Relaxed surfaces of ScSnPd2 (Fm-3m)

Miller indices refer to the conventional cell with roughly a = 6.5 Å. A slab's termination, or an adsorbate's site, needn't be the most stable one. Unless it was free, the lattice is the bulk crystal's, which may come from another functional.

A (110) slab (14 Pd, 7 Sc and 7 Sn atoms), relaxed in r2SCAN:
28
Lattice="4.6238 0 0 0 6.5391 0 0 0 28.7715" pbc="T T F"
Sc 0 0 7.435
Sn 0 3.27 7.381
Pd 2.312 1.683 7.596
Pd 2.312 4.856 7.596
Pd 0 1.583 9.722
Pd 0 4.956 9.722
Sn 2.312 0 9.754
Sc 2.312 3.27 9.769
Sn 0 3.27 12.05
Sc 0 0 12.074
Pd 2.312 1.643 12.092
Pd 2.312 4.897 12.092
Sn 2.312 0 14.386
Pd 0 1.633 14.386
Sc 2.312 3.27 14.386
Pd 0 4.906 14.386
Sc 0 0 16.698
Pd 2.312 1.643 16.68
Sn 0 3.27 16.722
Pd 2.312 4.897 16.68
Sn 2.312 0 19.018
Pd 0 1.583 19.049
Sc 2.312 3.27 19.002
Pd 0 4.956 19.049
Pd 2.312 1.683 21.176
Pd 2.312 4.856 21.176
Sc 0 0 21.337
Sn 0 3.27 21.391

A (211) slab (16 Pd, 8 Sc and 8 Sn atoms), relaxed in r2SCAN:
32
Lattice="4.6238 0 0 0 11.3261 0 0 0 24.2435" pbc="T T F"
Sn 0 5.706 7.583
Sc 0 11.276 7.629
Pd 0 8.466 7.707
Pd 0 2.923 7.766
Sn 2.312 1.81 8.601
Pd 2.312 10.288 8.642
Pd 2.312 4.663 8.694
Sc 2.312 7.468 8.685
Pd 0 0.898 10.171
Sc 0 3.749 10.182
Sn 0 9.392 10.199
Pd 0 6.568 10.376
Pd 2.312 2.652 11.313
Pd 2.312 8.368 11.335
Sc 2.312 11.224 11.348
Sn 2.312 5.539 11.407
Sn 0 2.011 12.836
Pd 0 4.899 12.93
Sc 0 7.653 12.895
Pd 0 10.509 12.909
Pd 2.312 0.983 13.867
Sn 2.312 9.485 14.045
Sc 2.312 3.802 14.062
Pd 2.312 6.653 14.073
Pd 0 2.888 15.55
Sc 0 0.082 15.558
Sn 0 5.74 15.643
Pd 0 8.589 15.602
Pd 2.312 4.628 16.477
Pd 2.312 10.411 16.536
Sc 2.312 7.601 16.614
Sn 2.312 1.844 16.66

A (531) slab (40 Pd, 20 Sc and 20 Sn atoms), relaxed in r2SCAN:
80
Lattice="8.0087 0 0 2.6696 15.7934 0 0 0 25.9531" pbc="T T F"
Sn 2.62 10.464 7.563
Pd 3.925 3.512 8.036
Pd 5.173 11.38 8.07
Sc 8.029 12.138 8.074
Sc 6.591 4.297 8.162
Pd 1.362 5.101 8.458
Sn 3.995 6.16 8.464
Pd 2.725 13.059 8.473
Sn 5.354 14.024 8.544
Sc 1.341 7.895 8.925
Sc 0.02 0.038 9.04
Pd 6.633 6.903 8.988
Pd 8.004 14.769 8.972
Pd 3.962 8.824 9.404
Pd 2.649 0.896 9.48
Sn 5.364 1.734 9.458
Sn 6.656 9.64 9.492
Pd 8.038 2.678 9.801
Pd 9.253 10.589 10.01
Sc 2.693 3.623 10.281
Sc 4.005 11.517 10.343
Pd 6.749 12.348 10.523
Pd 5.411 4.472 10.607
Sn 8.066 5.397 10.755
Sn 9.356 13.296 10.777
Pd 2.665 6.492 10.983
Pd 3.918 14.334 11.031
Sc 5.337 7.19 11.319
Sc 6.64 15.109 11.318
Pd 8.076 8.116 11.402
Pd 6.69 0.218 11.48
Sn 1.348 1.193 11.885
Sn 2.668 9.102 11.914
Pd 4.139 1.987 12.108
Pd 5.442 9.829 12.093
Sc 6.732 2.857 12.4
Sc 8.015 10.764 12.489
Pd 1.329 3.881 12.751
Pd 2.639 11.829 12.776
Sn 3.992 4.753 12.989
Sn 5.351 12.62 12.965
Pd 6.704 5.544 13.177
Pd 8.014 13.492 13.202
Sc 1.329 6.608 13.464
Sc 2.611 14.516 13.553
Pd 5.204 15.386 13.845
Pd 3.902 7.544 13.86
Sn 6.676 8.271 14.039
Sn 5.326 0.386 14.068
Pd 7.993 1.361 14.474
Sc 2.703 2.263 14.635
Pd 9.276 9.257 14.551
Sc 4.007 10.183 14.634
Pd 5.425 3.039 14.922
Pd 6.679 10.881 14.97
Sn 7.996 4.077 15.176
Sn 9.286 11.976 15.198
Pd 3.933 12.9 15.346
Pd 2.595 5.025 15.43
Sc 5.338 5.856 15.61
Sc 6.65 13.75 15.672
Pd 8.099 6.784 15.944
Pd 9.314 14.695 16.152
Pd 4.025 0.683 16.473
Sn 2.687 7.733 16.461
Pd 5.382 8.549 16.549
Sn 3.979 15.639 16.495
Sc 6.654 1.542 16.913
Pd 1.34 2.603 16.981
Sc 8.003 9.478 17.029
Pd 2.71 10.47 16.965
Sn 3.989 3.349 17.409
Pd 6.618 4.313 17.48
Sn 5.349 11.213 17.489
Pd 7.981 12.272 17.495
Sc 2.752 13.075 17.791
Sc 1.315 5.235 17.879
Pd 4.17 5.993 17.883
Pd 5.419 13.861 17.917
Sn 6.723 6.909 18.39

A (210) slab (28 Pd, 14 Sc and 14 Sn atoms), relaxed in r2SCAN:
56
Lattice="8.0087 0 0 -2.6696 11.9387 0 0 0 25.1353" pbc="T T F"
Pd 6.58 2.568 7.716
Pd -0.191 5.269 7.683
Sn 5.195 4.845 8.055
Sc -1.289 7.728 8.23
Sn -0.062 10.77 8.185
Sc 4.035 1.778 8.278
Pd 1.419 1.159 9.135
Pd 2.748 4.137 9.086
Pd 4.126 7.153 9.096
Pd 5.433 10.063 9.134
Sn 1.418 6.58 9.397
Sc 2.607 9.581 9.435
Sn 6.723 0.525 9.465
Sc -0.007 3.579 9.678
Pd 4.056 0.045 10.349
Pd 0.01 8.86 10.302
Pd 5.298 2.995 10.435
Pd -1.324 6.003 10.387
Sn 2.668 2.426 11.191
Sc 4.06 5.386 11.172
Sn 5.34 8.324 11.213
Sc -1.313 11.293 11.171
Pd 2.587 7.863 11.63
Pd 1.352 4.909 11.715
Pd 3.876 10.704 11.68
Pd -0.049 1.702 11.773
Sc 5.339 1.194 12.568
Sn 6.737 4.169 12.58
Sc 0 7.163 12.568
Sn 1.271 10.158 12.555
Pd 2.718 0.686 13.363
Pd -1.352 9.418 13.421
Pd 4.132 3.622 13.455
Pd 5.422 6.463 13.506
Sn 2.668 6.002 13.922
Sn 5.34 11.901 13.945
Sc 1.313 3.033 13.964
Sc 3.949 8.941 13.963
Pd 1.324 8.323 14.748
Pd 2.711 11.331 14.701
Pd 6.622 2.342 14.786
Pd -0.01 5.467 14.833
Sc 0.007 10.747 15.458
Sn 3.955 1.862 15.67
Sc 5.402 4.745 15.7
Sn -1.418 7.746 15.739
Pd 1.251 1.229 16.001
Pd 2.576 4.263 16.002
Pd 3.883 7.174 16.039
Pd 5.26 10.19 16.049
Sc 6.644 0.61 16.857
Sn 0.062 3.556 16.95
Sc 1.289 6.598 16.906
Sn 2.814 9.482 17.08
Pd 1.429 11.759 17.419
Pd 0.191 9.058 17.453

A (531) slab (20 Pd, 10 Sc and 10 Sn atoms), relaxed in r2SCAN with the first 16 atoms held:
40
Lattice="8.0087 0 0 -1.3348 7.8967 0 0 0 25.6768" pbc="T T F"
Pd 4.004 7.445 10.766
Sc 4.004 2.031 11.042
Pd 2.67 4.512 11.319
Sn 1.335 6.994 11.595
Pd 1.335 1.579 11.871
Sc 0 4.061 12.148
Pd 6.674 6.543 12.424
Sn 6.674 1.128 12.7
Pd 5.339 3.61 12.977
Sc 4.004 6.092 13.253
Pd 4.004 0.677 13.529
Sn 2.67 3.159 13.806
Pd 1.335 5.641 14.082
Sc 1.335 0.226 14.358
Pd 0 2.707 14.635
Sn 6.674 5.189 14.911
Pd -0.101 1.304 7.734
Sc 6.688 3.776 7.898
Sn 5.301 0.848 8.173
Pd 5.389 6.298 8.209
Pd 4.105 3.341 8.719
Sc 2.705 5.883 8.823
Pd 2.72 0.451 9.197
Sn 1.396 2.974 9.239
Pd 0.064 5.437 9.568
Sc 0.036 0.004 9.946
Pd 6.658 2.508 10.287
Sn 5.358 4.983 10.522
Pd 5.31 7.636 15.201
Sc 5.309 2.261 15.388
Pd 3.968 4.856 15.674
Sn 2.588 7.225 16.155
Pd 2.643 1.804 16.356
Sc 1.376 4.289 16.676
Pd -0.115 6.757 16.708
Sn 0.02 1.353 17.179
Pd 6.649 3.785 17.214
Pd 5.387 1.072 17.645
Sc 5.295 6.298 17.618
Sn 4.065 3.46 18.126

A (331) slab (28 Pd, 14 Sc and 14 Sn atoms), relaxed in r2SCAN:
56
Lattice="9.2477 0 0 2.3119 10.0774 0 0 0 25.4012" pbc="T T F"
Sn 4.619 2.998 7.627
Pd 2.384 1.465 8.14
Pd 6.852 1.453 8.143
Sc 6.932 10.043 8.28
Sc 2.31 10.062 8.309
Sn 2.322 6.89 8.85
Sn 6.927 6.948 8.843
Pd 9.264 8.444 8.787
Pd 4.607 8.472 8.762
Pd 4.631 5.381 9.205
Pd 9.241 5.484 9.42
Sc 2.309 3.773 9.532
Sc 6.942 3.781 9.512
Pd 9.241 2.214 9.884
Pd 4.633 1.999 10.352
Sn 2.296 0.497 10.581
Sn 6.962 0.48 10.582
Pd 2.322 8.939 10.846
Pd 6.946 9.003 10.918
Sc 4.632 7.405 11.21
Sc 9.253 7.417 11.272
Pd 2.348 5.857 11.513
Pd 6.922 5.865 11.463
Sn 4.634 4.3 11.855
Sn 9.258 4.285 11.874
Pd 6.956 2.795 12.141
Pd 2.319 2.809 12.186
Sc 9.25 1.114 12.569
Sc 4.622 1.007 12.833
Pd 4.616 9.39 13.215
Pd 9.228 9.404 13.26
Sn 2.301 7.899 13.546
Sn 6.926 7.914 13.527
Pd 4.587 6.342 13.889
Pd 9.261 6.334 13.939
Sc 6.931 4.782 14.129
Sc 2.304 4.794 14.191
Pd 9.237 3.196 14.483
Pd 4.614 3.26 14.556
Sn 2.328 1.625 14.82
Sn 6.909 1.642 14.819
Pd 9.239 0.123 15.049
Pd 6.943 9.985 15.518
Sc 4.626 8.426 15.869
Sc 9.241 8.418 15.889
Pd 6.942 6.715 15.981
Pd 2.305 6.818 16.196
Pd 2.329 3.727 16.639
Pd 6.919 3.755 16.615
Sn 4.613 5.309 16.552
Sn 9.257 5.251 16.558
Sc 4.626 2.137 17.092
Sc 9.252 2.156 17.121
Pd 2.24 0.657 17.262
Pd 7.02 0.669 17.258
Sn 2.317 9.201 17.775
